Relaxed structures from a DFT study of the aqueous equilibrium [Cr(OH)2(H2O)4]⁺ ⇌ [Cr(OH)3(H2O)3] + H⁺

They can include metastable forms and fragments. Learned potentials proposed many of the starting structures.

A dissolved species (1 Cr, 10 H and 6 O atoms, charge +1, quartet), relaxed in B3LYP-D4 in a continuum of water:
17
pbc="F F F"
Cr -0.134 0.058 0.082
O -1.818 0.591 -0.554
O 1.761 -0.712 0.586
O -0.397 0.43 1.903
O -0.791 -1.89 0.214
O 0.449 -0.326 -1.91
O 0.73 1.907 -0.193
H -1.76 -1.967 0.221
H 0.442 2.386 -0.99
H -0.233 -0.124 -2.572
H -1.328 0.552 2.144
H -2.294 1.179 0.052
H 2.516 -0.388 0.067
H 0.581 2.514 0.552
H -0.477 -2.385 0.989
H 0.746 -1.23 -2.106
H 2.008 -0.594 1.518

A dissolved species (1 Cr, 10 H and 6 O atoms, charge +1, quartet), relaxed in B3LYP-D4 in a continuum of water:
17
pbc="F F F"
Cr -0.103 -0.192 0.109
O -0.475 -1.746 -0.878
O -0.71 -0.787 1.784
O 0.526 1.607 1.011
O 1.82 -0.862 0.431
O -1.94 0.673 -0.23
O 0.492 0.729 -1.687
H -1.093 -2.345 -0.433
H -0.674 -1.749 1.889
H 0.129 2.425 0.669
H 0.401 1.635 1.975
H 2.518 -0.184 0.437
H 2.113 -1.547 -0.193
H -2.643 0.319 0.341
H -2.273 0.599 -1.141
H 1.277 1.301 -1.651
H 0.637 0.123 -2.432

A dissolved species (1 Cr, 10 H and 6 O atoms, charge +1, quartet), relaxed in B3LYP-D4 in a continuum of water:
17
pbc="F F F"
Cr 0.246 -0.012 0.05
O 0.955 1.279 1.213
O 1.588 -1.313 0.244
O -0.882 -0.942 1.5
O -0.658 -1.25 -1.394
O -1.402 1.261 -0.282
O 1.199 0.907 -1.534
H 1.582 0.92 1.859
H 2.408 -0.966 0.626
H -1.228 -0.353 2.192
H -0.399 -1.646 1.966
H -1.61 -1.416 -1.298
H -0.244 -2.124 -1.491
H -2.284 0.855 -0.316
H -1.475 2.004 0.34
H 1.528 1.798 -1.325
H 0.675 0.997 -2.349

A dissolved species with 12 outer waters (1 Cr, 34 H and 18 O atoms, charge +1, quartet), relaxed in B3LYP-D4 in a continuum of water:
53
pbc="F F F"
Cr -0.4 -0.538 0.875
O -2.247 -0.151 0.497
O 1.601 -1.096 1.084
O -0.502 -0.133 2.77
O -0.913 -2.475 1.235
O -0.08 -0.892 -1.116
O 0.2 1.378 0.572
H -1.761 -2.744 0.798
H -0.07 1.786 -0.304
H -0.821 -0.626 -1.703
H -1.157 -0.676 3.232
H -2.653 0.557 1.04
H 2.199 -0.709 0.384
H -0.109 1.984 1.286
H -0.215 -3.152 1.055
H 0.262 -1.787 -1.423
H 1.959 -0.821 1.97
O 3.451 -2.35 -2.519
H 3.433 -1.544 -1.949
H 3.583 -2.017 -3.42
O -2.319 0.366 -2.068
H -2.472 0.206 -1.087
H -3.127 0.112 -2.536
O 0.909 -3.204 -1.909
H 1.811 -2.944 -2.219
H 1.072 -3.637 -1.045
O -3.382 -2.527 0.181
H -3.128 -1.563 0.257
H -3.449 -2.698 -0.771
O 3.172 -0.157 -0.861
H 3.987 0.268 -0.552
H 2.735 0.501 -1.47
O -0.463 2.333 -1.796
H -1.224 1.761 -2.051
H -0.759 3.272 -1.868
O 1.997 -0.358 3.638
H 2.37 0.526 3.773
H 1.02 -0.213 3.482
O -1.256 4.953 -1.99
H -1.292 5.401 -1.13
H -0.636 5.485 -2.514
O -3.438 2.001 1.954
H -2.591 2.338 2.326
H -3.721 2.678 1.321
O -0.872 2.452 2.838
H -0.445 2.935 3.561
H -0.743 1.473 3.019
O 1.987 1.47 -2.648
H 1.106 1.832 -2.381
H 2.515 2.242 -2.901
O 1.355 -3.839 0.762
H 1.778 -4.491 1.341
H 1.745 -2.965 0.981

A dissolved species with 12 outer waters (1 Cr, 34 H and 18 O atoms, charge +1, quartet), relaxed in B3LYP-D4 in a continuum of water:
53
pbc="F F F"
Cr -0.239 0.305 0.191
O -1.811 0.921 -0.742
O 1.455 -0.366 1.108
O -1.069 0.433 1.936
O -0.787 -1.615 -0.047
O 0.82 0.226 -1.552
O 0.472 2.26 0.309
H -1.738 -1.798 -0.257
H 0.038 2.802 -0.399
H 0.4 0.467 -2.422
H -2.028 0.257 1.885
H -2.589 0.899 -0.156
H 2.392 -0.172 0.846
H 0.221 2.669 1.186
H -0.498 -2.263 0.665
H 1.446 -0.53 -1.679
H 1.397 -0.61 2.058
O -0.398 1.08 -3.782
H -0.609 1.938 -3.359
H -1.228 0.563 -3.691
O 3.15 2.649 -0.425
H 3.527 3.356 0.121
H 2.218 2.558 -0.123
O -0.462 2.88 2.719
H 0.19 2.847 3.435
H -0.767 1.933 2.587
O 2.734 -1.699 -1.524
H 3.206 -1.929 -2.339
H 3.331 -1.089 -1.028
O -3.369 -1.998 -0.776
H -3.7 -2.892 -0.948
H -3.284 -1.552 -1.654
O 0.107 -3.304 1.777
H 0.3 -2.683 2.511
H 0.975 -3.483 1.338
O 2.37 -3.789 0.291
H 3.21 -3.861 0.77
H 2.511 -3.063 -0.361
O -0.958 3.135 -1.845
H -1.484 2.373 -1.458
H -1.546 3.905 -1.843
O -2.711 -0.323 -2.865
H -3.486 0.168 -3.178
H -2.378 0.185 -2.059
O 0.398 -1.105 3.488
H -0.277 -0.505 3.051
H 0.531 -0.777 4.39
O 3.895 0.133 0.137
H 3.768 1.097 -0.073
H 4.686 0.067 0.692
O -3.796 -0.034 1.147
H -3.83 -0.802 0.536
H -4.711 0.138 1.413

A dissolved species with 12 outer waters (1 Cr, 34 H and 18 O atoms, charge +1, quartet), relaxed in B3LYP-D4 in a continuum of water:
53
pbc="F F F"
Cr -0.379 0.052 -0.11
O -2.031 0.59 -0.99
O 1.383 -0.648 0.678
O -0.909 0.685 1.634
O -1.169 -1.796 0.185
O 0.404 -0.613 -1.913
O 0.495 1.828 -0.506
H -2.156 -1.794 0.182
H 0.422 2.231 -1.414
H -0.16 -0.378 -2.686
H -1.865 0.59 1.832
H -2.306 1.472 -0.697
H 2.207 -0.118 0.447
H 0.372 2.521 0.183
H -0.865 -2.299 0.99
H 0.607 -1.598 -1.956
H 1.356 -0.716 1.659
O 1.763 -3.986 0.505
H 1.096 -3.738 1.186
H 1.867 -4.946 0.589
O 0.56 -0.708 3.291
H -0.074 -0.094 2.807
H 0.875 -0.249 4.082
O 2.973 2.958 1.663
H 1.999 3.047 1.777
H 3.266 3.82 1.329
O 2.7 0.884 -2.628
H 2.21 1.691 -2.869
H 1.973 0.266 -2.393
O 3.515 0.773 0.048
H 3.345 1.611 0.54
H 3.31 0.959 -0.897
O -0.164 -3.093 2.291
H 0.102 -2.331 2.863
H -0.724 -3.669 2.833
O 1.042 -3.167 -1.994
H 1.272 -3.49 -1.084
H 0.293 -3.714 -2.275
O -3.78 -1.124 -0.055
H -3.261 -0.419 -0.547
H -4.45 -1.469 -0.663
O 0.425 2.682 -3.031
H -0.261 2.072 -3.394
H 0.121 3.58 -3.232
O -1.353 0.676 -3.529
H -1.796 0.68 -2.629
H -2.021 0.425 -4.183
O 0.2 3.043 1.888
H -0.402 3.763 2.122
H -0.325 2.186 1.936
O -3.635 0.26 2.321
H -3.879 -0.241 1.51
H -4.188 1.055 2.3
